Relaxed structures: amorphous Sb21Ge12S54Se13

A learned potential made each cell by melting and quenching, and DFT then relaxed it at 0 K.

A cell of the glass, with its volume free (Ge12S53Sb20Se13), relaxed in r2SCAN+rVV10:
98
Lattice="14.0007 0 0 0 14.0007 0 0 0 14.0007" pbc="T T T"
S 9.243 6.813 0.363
S 13.17 7.011 0.364
S 7.012 12.414 0.388
S 10.074 0.418 0.52
Sb 7.579 0.866 0.496
S 0.319 3.677 0.518
S 4.028 2.413 0.726
Ge 4.423 6.948 0.716
Se 5.322 9.105 1.091
S 13.604 12.645 1.116
Sb 11.181 8.004 1.291
S 3.2 12.89 1.645
Sb 2.198 1.166 1.826
Sb 11.462 11.58 1.837
Se 9.037 3.413 2.022
Ge 9.03 5.787 2.323
S 13.903 3.809 2.494
S 3.808 5.79 2.544
Sb 1.283 11.592 2.574
S 7.067 0.739 2.852
Se 12.544 2.064 2.93
Se 12.577 9.475 2.934
Sb 6.693 3.294 3.225
Sb 1.805 7.091 3.193
S 10.934 6.425 3.27
Se 8.729 9.485 3.301
S 7.187 6.122 3.423
Sb 6.191 8.758 3.582
Se 3.497 2.021 3.968
S 5.674 11.22 4.098
S 3.025 8.884 4.385
Sb 8.603 11.841 4.429
Sb 10.91 3.284 4.528
S 1.122 13.127 4.528
Sb 3.555 13.54 4.721
S 11.028 11.853 5.119
S 10.028 1.08 5.185
S 1.044 5.898 5.216
S 7.615 3.779 5.495
S 6.453 0.417 5.878
S 13.59 9.425 5.866
S 4.511 5.726 6.009
Sb 11.121 9.624 6.099
S 13.964 1.815 6.215
Sb 2.613 4.205 6.223
Ge 8.201 1.8 6.281
S 12.718 3.293 6.55
Sb 3.219 7.733 6.575
Sb 5.703 11.145 6.565
S 8.167 11.158 6.779
Se 5.71 8.561 6.863
S 13.068 0.011 7.037
S 3.251 13.849 7.206
Ge 5.241 0.654 7.773
Ge 13.613 9.628 8.063
S 8.442 2.057 8.438
Se 5.093 2.947 8.391
S 11.883 0.676 8.483
S 1.98 4.928 8.534
Se 8.457 7.889 8.542
S 11.601 10.402 8.477
Se 1.601 10.758 8.646
S 11.002 5.326 8.948
S 0.004 7.536 8.87
S 6.107 13.183 9.225
S 1.531 1.561 9.395
Sb 8.544 13.672 9.417
Ge 2.987 3.215 9.524
Sb 6.527 8.967 9.94
Ge 9.497 6.519 10.121
Ge 12.469 6.496 10.169
S 12.854 0.239 10.319
S 5.142 6.924 10.305
Sb 2.155 8.907 10.443
Sb 2.232 13.706 10.92
S 8.157 5.047 11.147
S 8.527 11.527 11.245
Se 0.03 5.142 11.33
S 11.009 7.659 11.373
S 11.502 13.129 11.363
S 8.345 1.112 11.464
S 4.448 0.582 11.551
S 3.334 4.018 11.586
S 11.659 2.623 11.841
S 3.669 10.445 11.834
Ge 6.62 6.485 11.921
S 0.372 9.496 12.023
S 7.54 8.489 12.17
Se 6.699 11.892 12.301
Ge 10.373 0.841 12.371
Ge 3.281 2.091 12.689
S 1.301 1.023 12.826
S 10.849 4.117 13.063
Ge 12.872 5.034 13.397
S 2.621 7.242 13.437
Sb 2.215 9.699 13.646
S 5.876 5.488 13.783
Se 10.814 10.089 13.781

A cell of the glass, with its volume free (Ge12S55Sb22Se13), relaxed in r2SCAN+rVV10:
102
Lattice="14.0939 0 0 0 14.0939 0 0 0 14.0939" pbc="T T T"
S 6.047 0.576 0.237
Ge 13.959 11.3 0.533
Se 2.7 1.875 0.558
S 4.797 8.682 0.576
S 11.284 4.802 0.698
S 13.288 7.585 0.692
Sb 7.845 4.121 0.866
Sb 13.797 5.102 0.929
S 0.101 13.508 0.885
S 5.386 4.251 0.973
Ge 2.308 13.639 1.066
S 2.449 6.487 1.25
S 1.647 10.289 1.319
Sb 6.612 11.748 1.549
S 12.04 10.718 1.581
S 8.774 12.832 1.886
Sb 10.691 6.79 1.99
Sb 4.915 2.141 2.079
S 13.751 2.345 2.419
Sb 11.219 2.086 2.474
Sb 0.864 7.988 2.538
S 7.322 9.558 2.535
S 8.018 2.571 2.817
S 8.291 6.04 2.753
S 3.173 13.431 3.114
S 13.864 5.652 3.341
S 12.758 9.914 3.329
Sb 3.695 11.028 3.452
S 2.852 3.57 3.814
Se 11.289 0.031 4.095
Se 11.173 3.982 4.245
Sb 14.059 12.005 4.17
Sb 5.325 7.243 4.303
Sb 8.759 13.48 4.255
Sb 0.428 3.374 4.535
Sb 8.641 4.286 4.636
Ge 7.218 10.299 4.622
S 5.651 11.912 4.813
S 1.892 10.688 5.153
S 5.606 1.475 5.29
S 9.125 11.212 5.296
Se 0.993 0.64 5.441
Se 5.999 5.058 5.616
S 3.222 7.498 5.603
S 6.764 8.501 5.843
Sb 4.011 3.205 6.02
S 9.485 6.168 6.038
S 12.673 11.907 6.186
S 8.942 2.427 6.307
S 13.371 8.26 6.599
S 11.391 8.512 6.714
Sb 2.995 13.017 6.947
S 13.759 6.282 7.005
Ge 6.964 1.795 7.072
Ge 13.738 13.687 7.062
Se 12.023 1.082 7.849
Ge 3.442 7.195 7.816
S 13.242 2.936 8.026
Se 7.508 13.831 8.089
Sb 8.585 5.942 8.316
S 4.483 11.508 8.328
S 3.857 0.84 8.372
S 6.143 3.362 8.416
Se 2.706 5.037 8.471
S 1.066 12.683 8.451
S 5.462 7.603 8.655
S 0.887 2.318 8.824
S 8.791 8.486 8.766
S 1.871 8.401 8.883
Se 10.833 9.163 8.858
Ge 0.807 6.4 9.008
Ge 5.327 13.417 9.008
S 10.752 5.332 9.232
S 12.226 13.126 10.151
S 9.964 1.773 10.431
Sb 6.88 2.344 10.714
Ge 4.961 7.776 10.821
Se 13.807 5.809 10.939
S 5.771 13.396 11.205
Sb 1.199 2.745 11.29
Sb 10.247 4.114 11.334
Se 4.166 9.98 11.345
S 1.931 0.386 11.387
S 7.796 4.569 11.37
Ge 11.589 0.697 11.502
Sb 12.093 8.351 11.472
S 4.697 2.871 11.736
S 6.95 7.949 11.817
S 10.439 10.225 11.811
S 3.705 6.279 11.852
Ge 11.877 11.873 11.966
S 10.24 6.971 12.398
S 13.895 10.964 12.425
Sb 4.086 0.601 12.462
Se 13.034 2.295 12.502
Ge 5.9 9.563 12.953
S 10.995 13.474 13.253
Sb 2.754 8.039 13.379
S 7.385 11.123 13.401
Se 7.82 1.585 13.585
S 3.53 12.535 13.698
S 9.518 7.843 14.083

A cell of the glass, with its volume free (Ge12S53Sb20Se13), relaxed in r2SCAN+rVV10:
98
Lattice="13.9043 0 0 0 13.9043 0 0 0 13.9043" pbc="T T T"
S 3.433 5.782 0.047
S 8.859 9.701 0.019
S 5.045 13.457 0.433
S 11.482 12.707 0.683
Ge 6.562 1.153 0.789
Se 13.559 4.234 0.821
S 2.386 2.032 0.942
Ge 8.293 7.797 1.049
S 12.479 9.374 1.168
Sb 13.886 1.686 1.317
S 9.905 6.324 1.478
Sb 6.429 10.779 1.48
S 1.864 12.437 1.533
Ge 9.547 13.418 1.524
Sb 5.106 7.008 1.841
Sb 3.453 0.259 2.238
S 1.782 9.028 2.737
S 6.019 4.986 2.832
S 7.209 8.642 2.823
Se 8.278 11.992 2.903
S 10.53 0.928 2.953
Se 6.647 1.414 3.122
Ge 2.618 11.046 3.101
S 4.852 11.054 3.404
Sb 8.873 2.697 3.531
Ge 10.573 6.9 3.55
S 12.769 6.469 3.618
Sb 13.194 9.077 3.687
Se 10.545 9.183 4.099
S 12.954 11.561 4.177
S 3.233 6.458 4.285
S 3.575 3.089 4.846
Sb 0.308 3.872 4.991
S 9.178 5.883 4.978
Sb 5.05 5.054 5.121
Se 2.498 11.999 5.276
Sb 3.452 8.548 5.662
Se 4.667 1.475 5.919
S 8.578 2.15 5.888
S 11.944 3.43 5.868
S 5.956 8.861 5.854
Ge 0.382 11.179 5.916
Sb 8.794 13.58 5.925
S 0.228 8.912 5.975
S 1.014 1.898 6.342
S 6.425 12.78 6.301
S 11.795 13.748 6.364
Sb 9.074 7.841 6.501
S 0.972 5.513 6.813
Ge 12.798 1.712 7.016
S 11.048 10.453 7.549
S 11.06 6.941 7.649
Se 3.54 7.263 7.929
S 0.436 12.038 7.945
S 7.323 6.557 7.999
Ge 4.217 1.929 8.256
Sb 5.705 8.63 8.3
S 3.465 3.995 8.448
S 13.863 4.891 8.391
S 4.361 10.845 8.379
S 9.127 13.553 8.364
S 7.77 10.13 8.588
Sb 11.971 12.541 8.581
Ge 11.803 8.73 8.715
Sb 6.808 12.534 8.686
S 6.403 1.724 8.866
Se 9.395 3.853 8.855
S 0.103 8.586 9.031
S 12.968 1.569 9.242
Sb 1.363 2.933 9.257
S 2.655 0.793 9.361
Se 3.037 10.746 10.116
Sb 8.372 5.785 10.237
S 6.108 4.826 10.641
S 6.636 1.241 10.844
S 5.551 8.051 10.777
Sb 10.448 2.688 10.9
S 11.176 8.432 10.873
S 12.1 4.497 11.254
Sb 8.246 9.792 11.266
S 9.698 11.823 11.329
S 1.915 7.449 11.444
Sb 13.625 8.749 11.446
S 1.702 3.636 11.579
Ge 4.704 9.921 11.608
Ge 6.885 3.231 11.925
Se 13.757 11.232 11.919
S 6.384 11.353 11.85
Ge 13.584 3.413 12.507
S 8.946 3.909 12.508
S 13.097 1.267 12.884
Sb 11.226 10.818 13.019
Se 2.268 7.544 13.609
S 8.459 0.489 13.72
S 5.776 3.069 13.84
S 6.701 6.811 13.786
Se 3.749 9.62 13.77
Se 12.79 7.629 13.861

A cell of the glass, with its volume free (Ge12S55Sb22Se13), relaxed in r2SCAN+rVV10:
102
Lattice="14.1905 0 0 0 14.1905 0 0 0 14.1905" pbc="T T T"
Sb 4.325 11.559 0.045
Se 13.576 3.504 0.283
Sb 11.843 12.027 0.373
S 5.288 13.831 0.42
Se 11.006 6.708 0.543
S 8.233 4.442 0.638
Ge 6.022 4.549 0.727
Ge 8.665 6.642 0.668
S 11.325 0.174 0.776
Sb 7.845 12.173 0.83
S 6.2 10.393 1.183
S 9.896 10.942 1.514
S 5.49 2.586 1.673
S 2.698 12.125 1.749
Sb 1.1 10.182 1.771
Se 5.15 6.28 2.134
S 3.146 5.304 2.19
S 13.547 7.572 2.29
S 11.087 3.057 2.518
Se 8.079 7.737 2.605
Sb 9.135 1.594 2.805
Sb 10.847 7.935 2.918
S 13.522 11.611 2.885
Sb 3.603 3.091 3.143
Se 7.03 13.357 3.118
S 14.102 1.259 3.363
Ge 12.026 1.717 4.048
S 10.549 0.045 4.135
Sb 0.629 13.269 4.208
S 10.89 5.877 4.319
Ge 0.076 7.127 4.264
S 2.265 7.864 4.449
S 8.38 2.929 4.821
S 0.375 4.982 4.785
Se 6.14 9.592 4.83
Ge 6.429 11.943 4.891
S 5.011 3.951 4.996
Se 2.127 9.984 5.09
Sb 6.264 1.822 5.272
S 4.401 12.613 5.505
Se 9.975 9.392 5.801
S 13.078 8.12 5.884
S 12.037 2.804 5.99
Sb 2.429 5.491 6.079
S 13.327 13.265 6.22
S 12.726 11.335 6.312
S 8.051 12.569 6.301
S 7.8 6.714 6.372
Ge 7.773 8.951 6.444
Sb 10.427 6.843 6.496
Se 2.632 2.742 6.646
Sb 10.138 1.779 7.149
Sb 0.338 9.776 7.11
S 4.749 7.304 7.254
S 0.71 1.971 7.426
Sb 4.112 10.849 7.352
S 1.991 12.178 7.757
Sb 4.122 0.537 7.853
Se 6.377 1.836 7.891
S 9.265 3.991 7.964
S 1.296 6.558 8.046
Sb 6.141 5.415 8.179
Ge 7.449 11.885 8.333
S 7.318 9.659 8.542
Ge 3.252 7.14 8.911
S 5.344 12.43 8.996
S 12.421 5.377 9.146
S 9.153 12.984 9.273
S 11.402 1.764 9.361
Ge 1.084 1.497 9.58
Ge 10.828 3.875 9.586
S 3.447 9.09 9.917
Ge 1.134 12.151 9.897
S 13.954 13.881 9.932
S 4.007 5.299 9.965
S 3.242 1.215 10.053
S 7.362 6.296 10.082
S 14.065 10.356 10.248
Se 10.494 8.228 10.393
Se 0.369 3.204 11.039
S 6.12 0.302 11.249
S 7.803 1.434 11.344
Sb 11.935 6.285 11.405
S 2.696 11.977 11.456
Ge 9.337 12.576 11.47
S 10.272 4.443 11.659
Sb 5.488 6.598 11.67
Sb 1.71 9.676 11.845
S 7.935 10.925 12.02
S 11.356 11.846 11.998
S 1.385 6.975 12.116
S 9.063 0.375 12.56
Sb 9.739 9.237 12.668
Se 4.675 0.792 12.853
S 5.151 4.436 12.87
S 7.736 7.689 13.104
Sb 12.584 1.427 13.165
Sb 1.5 2.528 13.342
S 0.551 0.275 13.531
S 3.465 8.673 13.711
S 0.043 10.303 13.709
S 1.923 7.367 13.992

A cell of the glass, with its volume free (Ge12S53Sb20Se13), relaxed in r2SCAN+rVV10:
98
Lattice="13.8821 0 0 0 13.8821 0 0 0 13.8821" pbc="T T T"
S 9.934 6.192 0.373
Se 9.994 12.592 0.709
S 0.689 13.121 0.729
Se 1.546 11.117 0.817
Sb 8.126 3.439 0.929
S 4.64 7.307 1.049
S 1.956 4.802 1.119
Sb 2.182 7.259 1.134
S 4.106 0.222 1.339
S 11.25 9.402 1.39
Ge 5.389 2.038 1.551
S 7.612 9.515 1.728
S 12.856 6.315 2.004
Ge 9.502 10.607 2.021
Sb 1.873 1.025 2.088
S 7.425 1.508 2.281
Sb 12.824 3.149 2.348
Ge 10.657 5.959 2.518
S 7.475 5.201 2.628
Sb 5.747 10.9 2.57
Se 0.56 10.283 2.845
S 4.385 3.368 3.098
Se 12.336 0.769 3.258
S 10.602 3.86 3.256
Se 2.175 7.291 3.734
S 7.029 12.637 3.759
S 9.827 7.489 3.87
S 2.343 9.5 3.871
S 10.193 11.146 4.084
S 0.559 3.49 4.165
Ge 6.214 4.236 4.158
S 1.975 13.806 4.292
Sb 11.986 8.49 4.613
S 5.366 9.738 4.731
Sb 4.726 1.015 5.147
Ge 8.262 11.423 5.165
Sb 13.856 1.358 5.306
Se 5.614 6.139 5.423
S 12.874 6.301 5.418
S 7.223 9.456 5.54
Se 6.857 2.599 5.766
Se 12.475 12.664 5.909
S 3.159 2.804 6.036
S 10.338 1.783 6.36
S 12.158 2.468 6.892
S 11.137 8.904 6.909
S 2.102 6.256 7.036
Sb 2.357 11.535 6.974
S 0.684 9.688 7.112
S 8.742 12.345 7.137
Ge 10.64 13.574 7.094
S 1.772 1.924 7.167
Ge 11.713 6.745 7.232
S 4.954 13.555 7.249
S 9.793 5.583 7.335
Sb 5.233 4.827 7.592
Se 0.637 4.963 8.056
S 3.649 6.667 8.326
Sb 13.064 11.245 8.381
S 0.958 12.97 8.405
S 8.492 8.791 8.869
Sb 5.237 1.385 8.984
S 13.084 6.384 9.001
Se 3.667 10.57 8.984
Ge 8.817 6.585 9.06
S 11.077 13.413 9.338
S 6.879 5.536 9.409
Se 7.71 0.713 9.582
Sb 1.842 8.879 9.783
S 0.031 2.101 9.855
S 10.586 3.168 10
Sb 6.268 8.789 9.994
Ge 11.871 1.411 10.343
S 6.726 11.249 10.329
Sb 11.346 8.469 10.686
S 4.133 0.341 10.854
Se 0.143 10.518 10.874
Sb 8.397 2.77 11.048
S 9.936 6.415 10.995
S 2.028 5.649 11.399
Sb 0.835 0.499 11.575
S 4.031 5.405 11.697
Sb 4.864 12.013 11.751
S 10.019 10.129 11.94
S 6.814 7.867 12.242
Se 3.174 9.066 12.152
Sb 8.536 12.953 12.182
S 12.332 0.523 12.358
S 12.908 7.986 12.608
S 12.77 4.362 12.693
Ge 4.7 7.359 12.7
S 9.211 1.389 12.889
S 1.961 2.263 12.949
Ge 1.116 4.325 12.994
Sb 11.808 10.932 13.42
S 6.482 12.897 13.454
S 5.896 3.257 13.657
Ge 12.115 6.237 13.749

A cell of the glass, with its volume free (Ge12S55Sb22Se13), relaxed in r2SCAN+rVV10:
102
Lattice="14.2174 0 0 0 14.2174 0 0 0 14.2174" pbc="T T T"
S 7.514 13.208 0.183
S 10.946 11.852 0.264
Ge 9.694 13.705 0.434
S 7.465 9.421 0.488
S 13.618 0.011 0.598
Se 8.008 5.873 0.629
S 1.783 6.789 0.566
S 10.967 3.37 0.81
Ge 6.384 0.727 0.955
S 12.644 6.498 1.026
Sb 9.468 8.034 0.962
S 13.855 9.98 0.971
S 0.23 3.326 1.116
S 4.292 -0.001 1.324
Ge 0.315 5.405 1.614
S 3.584 1.86 1.878
Se 3.193 10.729 1.91
Sb 12.328 12.999 2.284
Se 10.226 0.311 2.564
Sb 6.809 10.686 2.696
Sb 1.189 9.325 2.757
S 7.073 1.486 2.948
Se 4.939 4.919 2.941
Ge 5.164 2.602 3.308
S 9.12 10.585 3.492
S 0.974 5.781 3.732
S 6.021 8.526 3.708
S 13.75 0.546 3.851
S 9.975 6.982 4.21
S 11.921 3.879 4.314
S 0.05 10.913 4.275
Sb 12.162 8.052 4.415
S 5.98 12.205 4.918
Ge 13.749 4.944 5.177
Ge 4.928 5.455 5.257
S 3.266 10.565 5.347
Sb 8.985 8.962 5.37
Ge 4.776 8.956 5.527
S 11.53 13.066 5.499
S 13.22 14.006 5.587
Se 5.101 2.125 5.655
S 8.801 2.541 5.789
S 3.541 7.099 5.795
S 7.037 5.811 5.877
S 11.278 9.706 5.999
Sb 1.09 9.682 6.184
S 3.864 3.813 6.339
S 12.951 6.652 6.35
S 0.35 3.42 6.504
Sb 10.835 3.568 6.455
S 8.764 11.541 7.143
Sb 6.264 11.686 7.172
Sb 7.502 3.979 7.432
S 6.004 9.206 7.368
Se 6.682 0.093 7.716
S 0.542 11.54 7.655
Sb 10.097 0.282 7.821
S 11.977 1.934 7.808
Se 9.769 5.234 8.045
Sb 1.153 4.537 8.623
S 4.51 11.742 8.933
Se 1.732 8.261 9.046
S 1.36 2.111 9.095
Sb 13.27 8.494 9.109
Ge 9.566 11.444 9.247
S 11.323 12.812 9.222
Se 4.716 5.607 9.261
Sb 4.114 14.161 9.27
S 12.998 4.919 9.39
S 10.07 9.319 9.633
S 9.099 1.495 9.804
Sb 1.487 10.717 9.824
Ge 7.465 0.002 9.957
Se 5.102 3.48 10.229
S 13.053 6.544 10.638
S 7.972 12.127 10.664
S 7.99 6.535 10.874
S 13.493 10.209 10.86
Ge 5.774 6.785 11.028
S 5.303 8.951 11.052
Se 2.176 13.447 11.092
S 5.676 0.453 11.184
Ge 0.969 2.38 11.265
S 1.541 4.526 11.628
Sb 8.616 8.84 11.634
Se 12.922 1.893 11.663
S 10.479 4.7 11.934
S 2.352 1.037 12.422
Sb 3.829 3.805 12.514
S 2.157 9.467 12.655
S 10.346 0.553 12.833
Sb 12.46 13.507 12.777
S 7.914 2.744 12.86
S 4.866 5.993 12.926
S 10.556 8.231 12.957
Se 4.773 11.719 13.145
Sb 12.565 4.151 13.356
Sb 4.589 9.142 13.44
Sb 14.132 7.994 13.698
Ge 9.363 4.279 13.76
Sb 2.258 11.639 13.876
S 6.232 2.685 13.998
